Relaxed structures from a DFT study of CHCHCHCC adsorbed on Si-terminated PtSi(011) (axes b < a < c)

They can include metastable forms and reference structures, such as a clean host or a free molecule. Learned potentials proposed many of the starting structures, and made any amorphous part.

A slab (C5H3Pt48Si48), relaxed in rev-vdW-DF2 with the first 48 atoms held:
104
Lattice="13.2958 0 0 -5.9615 11.8844 0 0 0 25" pbc="T T F"
Si 6.135 1.099 6
Si 12.101 1.52 6
Si 1.321 4.07 6
Si 7.286 4.491 6
Si -3.494 7.041 6
Si 2.472 7.462 6
Si 4.988 10.012 6
Si -2.342 10.433 6
Pt 3.877 0.831 6.859
Pt 8.06 2.352 6.859
Pt -0.938 3.802 6.859
Pt 3.245 5.323 6.859
Pt 7.544 6.773 6.859
Pt -1.569 8.294 6.859
Pt 2.729 9.744 6.859
Pt 6.912 11.265 6.859
Pt 10.164 0.376 7.21
Pt 1.167 1.826 7.21
Pt 5.35 3.347 7.21
Pt 9.648 4.797 7.21
Pt 0.535 6.318 7.21
Pt 4.834 7.768 7.21
Pt -4.279 9.289 7.21
Pt 0.019 10.739 7.21
Si 7.906 0.108 8.069
Si 10.422 2.658 8.069
Si 3.091 3.079 8.069
Si 5.607 5.629 8.069
Si -1.723 6.051 8.069
Si 0.793 8.601 8.069
Si 6.758 9.022 8.069
Si -4.021 11.572 8.069
Si 4.608 0.151 9.099
Si 7.124 2.701 9.099
Si -0.206 3.122 9.099
Si 2.31 5.672 9.099
Si 8.275 6.093 9.099
Si -2.505 8.643 9.099
Si 3.461 9.065 9.099
Si 5.977 11.615 9.099
Pt 0.567 0.984 9.958
Pt 4.866 2.433 9.958
Pt 9.049 3.955 9.958
Pt 0.051 5.405 9.958
Pt 4.234 6.926 9.958
Pt 8.533 8.376 9.958
Pt -0.58 9.897 9.958
Pt 3.719 11.347 9.958
Pt 6.967 0.48 10.273
Pt 11.163 1.954 10.252
Pt 2.143 3.443 10.256
Pt 6.367 4.933 10.256
Pt -2.7 6.43 10.256
Pt 1.539 7.894 10.277
Pt 5.806 9.385 10.263
Pt -3.268 10.88 10.268
Si -1.944 4.267 11.047
Si 2.851 1.299 11.112
Si 4.137 4.608 11.123
Si 6.51 7.236 11.109
Si -0.69 7.589 11.122
Si 1.703 10.205 11.12
Si 7.796 10.55 11.116
Si 8.937 1.666 11.156
Si -0.437 1.201 12.256
Si 5.527 1.653 12.293
Si 8.068 4.165 12.345
Si 0.723 4.603 12.286
Si 3.221 7.149 12.297
Si 9.201 7.599 12.264
Si -1.568 10.151 12.274
Si 4.37 10.527 12.293
Pt 10.057 5.436 12.928
Pt 10.532 0.949 13.024
Pt 1.549 2.407 13.018
Pt 5.718 3.953 13.049
Pt 5.209 8.356 13.03
Pt -3.897 9.885 13.042
Pt 0.4 11.357 13.03
Pt -1.226 3.379 13.103
Pt 0.899 6.879 13.139
Pt 3.578 0.417 13.191
Pt 3.019 4.859 13.204
Pt 7.238 6.362 13.179
Pt -1.758 7.903 13.217
Pt 2.412 9.301 13.199
Pt 6.691 10.796 13.194
Pt 7.836 1.9 13.279
Si 1.289 0.161 14.144
Si -1.048 5.728 14.118
Si 3.805 2.704 14.166
Si 4.967 6.11 14.162
Si 7.489 8.639 14.153
Si 0.152 9.119 14.184
Si 2.647 11.579 14.16
C 10.49 4.119 14.498
Si 9.654 2.515 14.751
C -1.813 4.597 15.431
C 10.078 2.128 16.483
C -1.601 4.051 16.688
H 9.669 1.253 16.996
C 10.981 2.919 17.175
H -0.837 4.488 17.333
H 11.225 2.621 18.201

A slab (C5H3Pt48Si48), relaxed in rev-vdW-DF2 with the first 48 atoms held:
104
Lattice="13.2958 0 0 -5.9615 11.8844 0 0 0 25" pbc="T T F"
Si 6.135 1.099 6
Si 12.101 1.52 6
Si 1.321 4.07 6
Si 7.286 4.491 6
Si -3.494 7.041 6
Si 2.472 7.462 6
Si 4.988 10.012 6
Si -2.342 10.433 6
Pt 3.877 0.831 6.859
Pt 8.06 2.352 6.859
Pt -0.938 3.802 6.859
Pt 3.245 5.323 6.859
Pt 7.544 6.773 6.859
Pt -1.569 8.294 6.859
Pt 2.729 9.744 6.859
Pt 6.912 11.265 6.859
Pt 10.164 0.376 7.21
Pt 1.167 1.826 7.21
Pt 5.35 3.347 7.21
Pt 9.648 4.797 7.21
Pt 0.535 6.318 7.21
Pt 4.834 7.768 7.21
Pt -4.279 9.289 7.21
Pt 0.019 10.739 7.21
Si 7.906 0.108 8.069
Si 10.422 2.658 8.069
Si 3.091 3.079 8.069
Si 5.607 5.629 8.069
Si -1.723 6.051 8.069
Si 0.793 8.601 8.069
Si 6.758 9.022 8.069
Si -4.021 11.572 8.069
Si 4.608 0.151 9.099
Si 7.124 2.701 9.099
Si -0.206 3.122 9.099
Si 2.31 5.672 9.099
Si 8.275 6.093 9.099
Si -2.505 8.643 9.099
Si 3.461 9.065 9.099
Si 5.977 11.615 9.099
Pt 0.567 0.984 9.958
Pt 4.866 2.433 9.958
Pt 9.049 3.955 9.958
Pt 0.051 5.405 9.958
Pt 4.234 6.926 9.958
Pt 8.533 8.376 9.958
Pt -0.58 9.897 9.958
Pt 3.719 11.347 9.958
Pt -2.695 6.419 10.197
Pt 6.948 0.466 10.304
Pt 11.162 1.954 10.277
Pt 2.139 3.436 10.262
Pt 6.36 4.936 10.264
Pt 1.567 7.905 10.274
Pt 5.801 9.386 10.265
Pt -3.276 10.884 10.259
Si -1.948 4.265 11.028
Si -0.697 7.604 11.015
Si 2.858 1.293 11.123
Si 4.132 4.604 11.126
Si 6.491 7.244 11.123
Si 1.705 10.214 11.149
Si 7.786 10.554 11.12
Si 8.936 1.631 11.172
Si -0.45 1.187 12.272
Si 5.574 1.623 12.318
Si 8.019 4.189 12.317
Si 0.744 4.57 12.264
Si 3.203 7.179 12.286
Si 9.13 7.605 12.267
Si -1.586 10.157 12.288
Si 4.338 10.594 12.314
Pt 10.028 5.403 12.865
Pt 1.546 2.397 13.036
Pt 0.859 6.875 12.993
Pt -1.827 7.847 13.042
Pt 5.159 8.393 13.045
Pt -3.924 9.906 13.03
Pt -1.226 3.365 13.109
Pt 5.711 3.943 13.064
Pt 3.587 0.427 13.216
Pt 10.508 0.993 13.166
Pt 3.019 4.874 13.204
Pt 7.202 6.375 13.206
Pt 6.657 10.817 13.202
Pt 0.362 11.306 13.184
Pt 7.87 1.947 13.309
Pt 2.389 9.354 13.27
Si -1.071 5.648 13.971
Si 1.29 0.145 14.165
Si 3.809 2.715 14.17
Si 9.899 3.293 14.206
Si 4.933 6.136 14.175
Si 7.453 8.665 14.165
Si 0.118 8.966 14.166
Si 2.668 11.635 14.194
C -0.6 8.254 15.719
C 9.916 4.115 15.916
C -1.274 5.701 15.915
C -1.027 7.133 16.052
H -0.423 5.139 16.351
C 10.725 5.078 16.43
H 9.082 3.833 16.572
H 10.451 5.465 17.42

A slab (C5H3Pt48Si48), relaxed in rev-vdW-DF2 with the first 48 atoms held:
104
Lattice="13.2958 0 0 -5.9615 11.8844 0 0 0 25" pbc="T T F"
Si 6.135 1.099 6
Si 12.101 1.52 6
Si 1.321 4.07 6
Si 7.286 4.491 6
Si -3.494 7.041 6
Si 2.472 7.462 6
Si 4.988 10.012 6
Si -2.342 10.433 6
Pt 3.877 0.831 6.859
Pt 8.06 2.352 6.859
Pt -0.938 3.802 6.859
Pt 3.245 5.323 6.859
Pt 7.544 6.773 6.859
Pt -1.569 8.294 6.859
Pt 2.729 9.744 6.859
Pt 6.912 11.265 6.859
Pt 10.164 0.376 7.21
Pt 1.167 1.826 7.21
Pt 5.35 3.347 7.21
Pt 9.648 4.797 7.21
Pt 0.535 6.318 7.21
Pt 4.834 7.768 7.21
Pt -4.279 9.289 7.21
Pt 0.019 10.739 7.21
Si 7.906 0.108 8.069
Si 10.422 2.658 8.069
Si 3.091 3.079 8.069
Si 5.607 5.629 8.069
Si -1.723 6.051 8.069
Si 0.793 8.601 8.069
Si 6.758 9.022 8.069
Si -4.021 11.572 8.069
Si 4.608 0.151 9.099
Si 7.124 2.701 9.099
Si -0.206 3.122 9.099
Si 2.31 5.672 9.099
Si 8.275 6.093 9.099
Si -2.505 8.643 9.099
Si 3.461 9.065 9.099
Si 5.977 11.615 9.099
Pt 0.567 0.984 9.958
Pt 4.866 2.433 9.958
Pt 9.049 3.955 9.958
Pt 0.051 5.405 9.958
Pt 4.234 6.926 9.958
Pt 8.533 8.376 9.958
Pt -0.58 9.897 9.958
Pt 3.719 11.347 9.958
Pt 6.95 0.475 10.254
Pt 11.174 1.962 10.254
Pt 2.135 3.442 10.257
Pt 6.361 4.941 10.266
Pt -2.682 6.414 10.26
Pt 1.553 7.907 10.262
Pt 5.804 9.384 10.264
Pt -3.269 10.882 10.257
Si 2.841 1.3 11.118
Si 8.942 1.641 11.113
Si -1.97 4.26 11.087
Si 4.128 4.607 11.122
Si 6.51 7.242 11.12
Si -0.698 7.605 11.082
Si 1.707 10.217 11.113
Si 7.796 10.551 11.116
Si -0.419 1.213 12.287
Si 5.524 1.649 12.289
Si 8.04 4.188 12.284
Si 0.735 4.608 12.296
Si 3.227 7.164 12.287
Si 9.184 7.585 12.285
Si -1.581 10.15 12.312
Si 4.389 10.559 12.288
Pt 10.546 0.982 13.025
Pt 5.723 3.955 13.046
Pt 10.016 5.385 13.049
Pt 0.881 6.936 13.013
Pt 5.203 8.369 13.039
Pt -3.914 9.896 13.039
Pt 0.401 11.335 13.011
Pt 1.545 2.43 13.052
Pt 3.568 0.432 13.2
Pt 7.829 1.9 13.187
Pt -1.25 3.394 13.175
Pt 3.027 4.872 13.206
Pt 7.246 6.369 13.202
Pt -1.806 7.87 13.166
Pt 2.437 9.347 13.2
Pt 6.687 10.808 13.196
Si -1.023 5.69 14.035
Si 9.766 3.133 14.145
Si 2.673 11.636 14.125
Si 1.295 0.162 14.176
Si 3.817 2.718 14.17
Si 4.961 6.116 14.163
Si 7.478 8.659 14.162
Si 0.175 9.052 14.189
C -0.75 5.958 15.768
C 0.165 9.553 15.956
H 0.43 10.62 15.972
C -0.573 6.728 16.727
C -0.041 9.033 17.229
C -0.374 7.73 17.635
H 0.088 9.744 18.053
H -0.49 7.526 18.702

A slab (C5H3Pt48Si48), relaxed in rev-vdW-DF2 with the first 48 atoms held:
104
Lattice="13.2958 0 0 -5.9615 11.8844 0 0 0 25" pbc="T T F"
Si 6.135 1.099 6
Si 12.101 1.52 6
Si 1.321 4.07 6
Si 7.286 4.491 6
Si -3.494 7.041 6
Si 2.472 7.462 6
Si 4.988 10.012 6
Si -2.342 10.433 6
Pt 3.877 0.831 6.859
Pt 8.06 2.352 6.859
Pt -0.938 3.802 6.859
Pt 3.245 5.323 6.859
Pt 7.544 6.773 6.859
Pt -1.569 8.294 6.859
Pt 2.729 9.744 6.859
Pt 6.912 11.265 6.859
Pt 10.164 0.376 7.21
Pt 1.167 1.826 7.21
Pt 5.35 3.347 7.21
Pt 9.648 4.797 7.21
Pt 0.535 6.318 7.21
Pt 4.834 7.768 7.21
Pt -4.279 9.289 7.21
Pt 0.019 10.739 7.21
Si 7.906 0.108 8.069
Si 10.422 2.658 8.069
Si 3.091 3.079 8.069
Si 5.607 5.629 8.069
Si -1.723 6.051 8.069
Si 0.793 8.601 8.069
Si 6.758 9.022 8.069
Si -4.021 11.572 8.069
Si 4.608 0.151 9.099
Si 7.124 2.701 9.099
Si -0.206 3.122 9.099
Si 2.31 5.672 9.099
Si 8.275 6.093 9.099
Si -2.505 8.643 9.099
Si 3.461 9.065 9.099
Si 5.977 11.615 9.099
Pt 0.567 0.984 9.958
Pt 4.866 2.433 9.958
Pt 9.049 3.955 9.958
Pt 0.051 5.405 9.958
Pt 4.234 6.926 9.958
Pt 8.533 8.376 9.958
Pt -0.58 9.897 9.958
Pt 3.719 11.347 9.958
Pt 6.949 0.471 10.255
Pt 11.177 1.97 10.268
Pt 2.14 3.439 10.269
Pt 6.383 4.938 10.255
Pt -2.677 6.414 10.261
Pt 1.549 7.914 10.253
Pt 5.792 9.375 10.307
Pt -3.271 10.882 10.254
Si 2.854 1.282 11.137
Si 8.946 1.632 11.114
Si -1.973 4.27 11.118
Si 4.136 4.645 11.053
Si 6.517 7.237 11.14
Si -0.686 7.587 11.106
Si 1.697 10.213 11.12
Si 7.798 10.549 11.127
Si -0.439 1.192 12.284
Si 5.549 1.659 12.31
Si 8.058 4.195 12.271
Si 0.661 4.594 12.252
Si 3.254 7.136 12.325
Si 9.223 7.618 12.28
Si -1.557 10.155 12.296
Si 4.393 10.543 12.292
Pt 10.545 0.968 13.037
Pt 5.725 3.989 12.97
Pt 10.034 5.405 13.032
Pt 0.893 6.927 13.003
Pt -3.866 9.929 13.032
Pt 1.513 2.357 13.069
Pt 2.937 4.812 13.063
Pt 5.198 8.344 13.134
Pt 0.408 11.352 13.057
Pt 7.855 1.894 13.194
Pt -1.24 3.386 13.2
Pt 7.307 6.389 13.199
Pt -1.79 7.851 13.188
Pt 2.429 9.338 13.197
Pt 6.69 10.794 13.209
Pt 3.608 0.453 13.271
Si 3.78 2.75 14.137
Si -0.995 5.691 14.142
Si 1.294 0.149 14.182
Si 9.774 3.146 14.155
Si 7.556 8.692 14.178
Si 0.161 9.066 14.161
Si 2.686 11.624 14.166
C 4.472 5.003 14.487
Si 5.368 6.571 14.738
C 4.428 3.949 15.462
C 5.788 6.447 16.51
C 4.895 4.089 16.755
H 6.308 7.251 17.038
C 5.503 5.291 17.224
H 4.824 3.248 17.447
H 5.814 5.274 18.275

A slab (C5H3Pt48Si48), relaxed in rev-vdW-DF2 with the first 48 atoms held:
104
Lattice="13.2958 0 0 -5.9615 11.8844 0 0 0 25" pbc="T T F"
Si 6.135 1.099 6
Si 12.101 1.52 6
Si 1.321 4.07 6
Si 7.286 4.491 6
Si -3.494 7.041 6
Si 2.472 7.462 6
Si 4.988 10.012 6
Si -2.342 10.433 6
Pt 3.877 0.831 6.859
Pt 8.06 2.352 6.859
Pt -0.938 3.802 6.859
Pt 3.245 5.323 6.859
Pt 7.544 6.773 6.859
Pt -1.569 8.294 6.859
Pt 2.729 9.744 6.859
Pt 6.912 11.265 6.859
Pt 10.164 0.376 7.21
Pt 1.167 1.826 7.21
Pt 5.35 3.347 7.21
Pt 9.648 4.797 7.21
Pt 0.535 6.318 7.21
Pt 4.834 7.768 7.21
Pt -4.279 9.289 7.21
Pt 0.019 10.739 7.21
Si 7.906 0.108 8.069
Si 10.422 2.658 8.069
Si 3.091 3.079 8.069
Si 5.607 5.629 8.069
Si -1.723 6.051 8.069
Si 0.793 8.601 8.069
Si 6.758 9.022 8.069
Si -4.021 11.572 8.069
Si 4.608 0.151 9.099
Si 7.124 2.701 9.099
Si -0.206 3.122 9.099
Si 2.31 5.672 9.099
Si 8.275 6.093 9.099
Si -2.505 8.643 9.099
Si 3.461 9.065 9.099
Si 5.977 11.615 9.099
Pt 0.567 0.984 9.958
Pt 4.866 2.433 9.958
Pt 9.049 3.955 9.958
Pt 0.051 5.405 9.958
Pt 4.234 6.926 9.958
Pt 8.533 8.376 9.958
Pt -0.58 9.897 9.958
Pt 3.719 11.347 9.958
Pt 2.13 3.422 10.232
Pt 6.948 0.478 10.26
Pt 11.167 1.965 10.254
Pt 6.367 4.943 10.285
Pt -2.685 6.416 10.274
Pt 1.546 7.92 10.253
Pt 5.811 9.378 10.273
Pt -3.264 10.877 10.257
Si 2.85 1.294 11.116
Si 8.936 1.645 11.125
Si -1.978 4.267 11.114
Si 4.114 4.604 11.099
Si 6.541 7.239 11.136
Si -0.696 7.6 11.108
Si 1.693 10.225 11.119
Si 7.802 10.554 11.119
Si -0.432 1.221 12.284
Si 5.539 1.671 12.293
Si 8.047 4.227 12.298
Si 0.725 4.608 12.273
Si 3.233 7.189 12.25
Si 9.222 7.58 12.298
Si -1.558 10.143 12.298
Si 4.386 10.565 12.28
Pt 10.536 0.988 13.034
Pt 1.557 2.418 13.026
Pt 0.9 6.941 12.996
Pt -3.89 9.899 13.04
Pt 0.409 11.367 13.049
Pt 5.716 3.978 13.083
Pt 10.051 5.394 13.106
Pt 5.213 8.369 13.056
Pt 3.588 0.428 13.191
Pt 7.835 1.93 13.209
Pt -1.223 3.405 13.184
Pt 3.017 4.872 13.167
Pt -1.774 7.864 13.216
Pt 2.436 9.35 13.189
Pt 6.682 10.811 13.194
Pt 7.275 6.411 13.27
Si 9.788 3.157 14.13
Si -0.913 5.726 14.136
Si 4.979 6.145 14.097
Si 1.298 0.165 14.155
Si 3.83 2.704 14.174
Si 7.511 8.697 14.168
Si 0.168 9.094 14.17
Si 2.666 11.646 14.164
C 3.721 6.044 15.389
C -0.692 5.283 15.889
C 2.652 5.852 16.017
H -1.649 4.885 16.258
C 0.283 5.353 16.886
C 1.66 5.627 16.95
H -0.108 5.1 17.878
H 2.069 5.585 17.968
